Relaxed surfaces of BaSn2Ir (Cmcm)

Miller indices refer to the conventional cell with roughly a = 4.5 Å, b = 12.2 Å, c = 7.8 Å. A slab's termination, or an adsorbate's site, needn't be the most stable one. Unless it was free, the lattice is the bulk crystal's, which may come from another functional.

A (010) slab (4 Ba, 4 Ir and 8 Sn atoms), relaxed in RPBE:
16
Lattice="4.4573 0 0 0 7.8529 0 0 0 27.2064" pbc="T T F"
Ba 0 5.89 8.184
Sn 2.229 0.435 9.329
Sn 2.229 3.491 9.329
Ir 0 1.963 10.038
Ir 2.229 5.89 10.86
Sn 0 4.324 11.503
Sn 0 7.456 11.503
Ba 2.229 1.963 12.919
Ba 2.229 5.89 14.287
Sn 0 0.397 15.704
Sn 0 3.529 15.704
Ir 2.229 1.963 16.346
Ir 0 5.89 17.169
Sn 2.229 4.362 17.877
Sn 2.229 7.418 17.877
Ba 0 1.963 19.023

A (010) slab with C added as an adsorbate (8 Ba, 1 C, 8 Ir and 16 Sn atoms), relaxed in RPBE with the first 16 atoms held:
33
Lattice="-8.9146 0 0 -4.4573 -7.8529 0 0 0 27.2064" pbc="T T F"
Ba -8.915 -1.963 6.934
Ba -4.457 -1.963 6.934
Sn -11.143 -7.418 8.079
Sn -6.686 -7.418 8.079
Sn -11.143 -4.362 8.079
Sn -6.686 -4.362 8.079
Ir -8.915 -5.89 8.788
Ir -4.457 -5.89 8.788
Ir -6.686 -1.963 9.61
Ir -2.229 -1.963 9.61
Sn -8.915 -3.529 10.253
Sn -4.457 -3.529 10.253
Sn -8.915 -0.397 10.253
Sn -4.457 -0.397 10.253
Ba -11.143 -5.89 11.669
Ba -6.686 -5.89 11.669
Ba -6.657 -1.97 13.036
Ba -2.258 -1.97 13.036
Sn -4.457 -7.382 14.331
Sn -8.915 -4.397 14.383
Sn -4.457 -4.271 14.56
Sn -8.915 -7.537 14.655
Ir -11.143 -5.894 15.104
Ir -6.686 -5.894 15.104
Ir -8.915 -1.967 15.746
Sn -6.846 -3.528 16.65
Sn -2.068 -3.528 16.65
Ir -4.457 -1.86 16.663
Sn -6.957 -0.321 16.688
Sn -1.958 -0.321 16.688
Ba -4.457 -5.559 17.933
Ba -8.915 -6.162 17.995
C -4.457 -1.146 18.262

A (010) slab with C added as an adsorbate (8 Ba, 1 C, 8 Ir and 16 Sn atoms), relaxed in RPBE with the first 16 atoms held:
33
Lattice="-8.9146 0 0 -4.4573 -7.8529 0 0 0 27.2064" pbc="T T F"
Ba -8.915 -1.963 6.934
Ba -4.457 -1.963 6.934
Sn -11.143 -7.418 8.079
Sn -6.686 -7.418 8.079
Sn -11.143 -4.362 8.079
Sn -6.686 -4.362 8.079
Ir -8.915 -5.89 8.788
Ir -4.457 -5.89 8.788
Ir -6.686 -1.963 9.61
Ir -2.229 -1.963 9.61
Sn -8.915 -3.529 10.253
Sn -4.457 -3.529 10.253
Sn -8.915 -0.397 10.253
Sn -4.457 -0.397 10.253
Ba -11.143 -5.89 11.669
Ba -6.686 -5.89 11.669
Ba -6.654 -1.963 13.031
Ba -2.261 -1.963 13.031
Sn -4.457 -7.376 14.358
Sn -8.915 -4.403 14.358
Sn -8.915 -7.52 14.614
Sn -4.457 -4.259 14.614
Ir -11.143 -5.89 15.102
Ir -6.686 -5.89 15.102
Ir -8.915 -1.963 15.73
Sn -10.928 -3.565 16.675
Sn -6.901 -3.565 16.675
Sn -6.901 -0.362 16.675
Sn -2.014 -0.362 16.675
Ir -4.457 -1.963 16.832
Ba -8.915 -6.204 17.965
Ba -4.457 -5.576 17.965
C -4.457 -1.963 18.559

A (010) slab with C added as an adsorbate (8 Ba, 1 C, 8 Ir and 16 Sn atoms), relaxed in RPBE with the first 16 atoms held:
33
Lattice="-8.9146 0 0 -4.4573 -7.8529 0 0 0 27.2064" pbc="T T F"
Ba -8.915 -1.963 6.934
Ba -4.457 -1.963 6.934
Sn -11.143 -7.418 8.079
Sn -6.686 -7.418 8.079
Sn -11.143 -4.362 8.079
Sn -6.686 -4.362 8.079
Ir -8.915 -5.89 8.788
Ir -4.457 -5.89 8.788
Ir -6.686 -1.963 9.61
Ir -2.229 -1.963 9.61
Sn -8.915 -3.529 10.253
Sn -4.457 -3.529 10.253
Sn -8.915 -0.397 10.253
Sn -4.457 -0.397 10.253
Ba -11.143 -5.89 11.669
Ba -6.686 -5.89 11.669
Ba -6.674 -1.963 12.946
Ba -2.148 -1.963 13.235
Sn -8.973 -7.362 14.33
Sn -4.516 -4.418 14.33
Sn -4.371 -7.447 14.586
Sn -8.829 -4.332 14.586
Ir -6.67 -6.011 15.146
Ir -11.127 -5.769 15.146
Ir -4.615 -1.963 15.724
Ir -8.386 -1.963 16.099
Sn -6.392 -3.703 16.776
Sn -2.774 -3.627 16.808
Sn -2.774 -0.3 16.808
Sn -6.392 -0.224 16.776
C -1.133 -1.963 16.865
Ba -4.604 -6.457 18.005
Ba -9.061 -5.323 18.005

A (010) slab (8 Ba, 8 Ir and 16 Sn atoms), relaxed in RPBE with the first 16 atoms held:
32
Lattice="-8.9146 0 0 -4.4573 -7.8529 0 0 0 27.2064" pbc="T T F"
Ba -8.915 -1.963 6.934
Ba -4.457 -1.963 6.934
Sn -11.143 -7.418 8.079
Sn -6.686 -7.418 8.079
Sn -11.143 -4.362 8.079
Sn -6.686 -4.362 8.079
Ir -8.915 -5.89 8.788
Ir -4.457 -5.89 8.788
Ir -6.686 -1.963 9.61
Ir -2.229 -1.963 9.61
Sn -8.915 -3.529 10.253
Sn -4.457 -3.529 10.253
Sn -8.915 -0.397 10.253
Sn -4.457 -0.397 10.253
Ba -11.143 -5.89 11.669
Ba -6.686 -5.89 11.669
Ba -6.686 -1.964 13.037
Ba -2.228 -1.964 13.037
Sn -8.915 -7.462 14.454
Sn -4.457 -7.462 14.455
Sn -8.915 -4.319 14.454
Sn -4.457 -4.319 14.455
Ir -11.143 -5.891 15.08
Ir -6.686 -5.891 15.08
Ir -8.915 -1.965 15.926
Ir -4.457 -1.965 15.924
Sn -6.686 -3.498 16.619
Sn -2.229 -3.498 16.619
Sn -6.686 -0.432 16.619
Sn -2.229 -0.432 16.619
Ba -8.915 -5.892 17.761
Ba -4.457 -5.891 17.762

A (010) slab with CH3 added as an adsorbate (8 Ba, 1 C, 3 H, 8 Ir and 16 Sn atoms), relaxed in RPBE with the first 16 atoms held:
36
Lattice="-8.9146 0 0 -4.4573 -7.8529 0 0 0 27.2064" pbc="T T F"
Ba -8.915 -1.963 6.934
Ba -4.457 -1.963 6.934
Sn -11.143 -7.418 8.079
Sn -6.686 -7.418 8.079
Sn -11.143 -4.362 8.079
Sn -6.686 -4.362 8.079
Ir -8.915 -5.89 8.788
Ir -4.457 -5.89 8.788
Ir -6.686 -1.963 9.61
Ir -2.229 -1.963 9.61
Sn -8.915 -3.529 10.253
Sn -4.457 -3.529 10.253
Sn -8.915 -0.397 10.253
Sn -4.457 -0.397 10.253
Ba -11.143 -5.89 11.669
Ba -6.686 -5.89 11.669
Ba -6.689 -1.962 13.03
Ba -2.232 -1.964 13.03
Sn -8.906 -7.454 14.471
Sn -4.473 -7.454 14.47
Sn -8.906 -4.325 14.471
Sn -4.473 -4.325 14.47
Ir -11.146 -5.89 15.057
Ir -6.688 -5.89 15.079
Ir -8.919 -1.963 15.931
Ir -4.461 -1.964 15.931
Sn -2.232 -3.471 16.544
Sn -6.69 -0.456 16.544
Sn -6.691 -3.542 16.643
Sn -2.234 -0.384 16.643
Ba -9.092 -5.89 18.029
Ba -4.297 -5.89 18.015
C -11.227 -5.89 20.071
H -11.789 -6.779 20.436
H -2.874 -5 20.436
H -10.321 -5.89 20.718

A (010) slab with CH3 added as an adsorbate (8 Ba, 1 C, 3 H, 8 Ir and 16 Sn atoms), relaxed in RPBE with the first 16 atoms held:
36
Lattice="-8.9146 0 0 -4.4573 -7.8529 0 0 0 27.2064" pbc="T T F"
Ba -8.915 -1.963 6.934
Ba -4.457 -1.963 6.934
Sn -11.143 -7.418 8.079
Sn -6.686 -7.418 8.079
Sn -11.143 -4.362 8.079
Sn -6.686 -4.362 8.079
Ir -8.915 -5.89 8.788
Ir -4.457 -5.89 8.788
Ir -6.686 -1.963 9.61
Ir -2.229 -1.963 9.61
Sn -8.915 -3.529 10.253
Sn -4.457 -3.529 10.253
Sn -8.915 -0.397 10.253
Sn -4.457 -0.397 10.253
Ba -11.143 -5.89 11.669
Ba -6.686 -5.89 11.669
Ba -6.685 -1.979 13.037
Ba -2.228 -1.986 13.037
Sn -8.93 -7.473 14.484
Sn -4.44 -7.472 14.483
Sn -8.908 -4.334 14.469
Sn -4.462 -4.333 14.47
Ir -11.142 -5.902 15.127
Ir -6.685 -5.933 15.162
Ir -8.924 -1.969 15.965
Ir -4.446 -1.969 15.966
Sn -6.685 -3.482 16.626
Sn -2.228 -0.449 16.595
Sn -2.227 -3.513 16.653
Sn -6.685 -0.426 16.678
Ba -8.898 -5.906 17.802
Ba -4.47 -5.904 17.801
C -6.683 -7.824 19.037
H -3.111 -0.52 19.39
H -1.344 -0.532 19.382
H -6.674 -6.836 19.547

A (010) slab with CH3 added as an adsorbate (8 Ba, 1 C, 3 H, 8 Ir and 16 Sn atoms), relaxed in RPBE with the first 16 atoms held:
36
Lattice="-8.9146 0 0 -4.4573 -7.8529 0 0 0 27.2064" pbc="T T F"
Ba -8.915 -1.963 6.934
Ba -4.457 -1.963 6.934
Sn -11.143 -7.418 8.079
Sn -6.686 -7.418 8.079
Sn -11.143 -4.362 8.079
Sn -6.686 -4.362 8.079
Ir -8.915 -5.89 8.788
Ir -4.457 -5.89 8.788
Ir -6.686 -1.963 9.61
Ir -2.229 -1.963 9.61
Sn -8.915 -3.529 10.253
Sn -4.457 -3.529 10.253
Sn -8.915 -0.397 10.253
Sn -4.457 -0.397 10.253
Ba -11.143 -5.89 11.669
Ba -6.686 -5.89 11.669
Ba -6.681 -1.963 13.037
Ba -2.235 -1.963 13.034
Sn -4.455 -7.396 14.378
Sn -8.913 -4.383 14.378
Sn -8.916 -7.556 14.577
Sn -4.457 -4.224 14.575
Ir -11.143 -5.888 15.046
Ir -6.686 -5.888 15.045
Ir -8.916 -1.962 15.769
Ir -4.45 -1.965 16.399
Sn -6.812 -3.525 16.607
Sn -2.098 -3.531 16.601
Sn -6.812 -0.396 16.611
Sn -2.098 -0.391 16.6
Ba -8.908 -6.08 17.828
Ba -4.452 -5.692 17.825
C -4.41 -1.966 18.57
H -4.95 -2.833 19.003
H -3.391 -1.973 18.988
H -4.938 -1.094 19.007
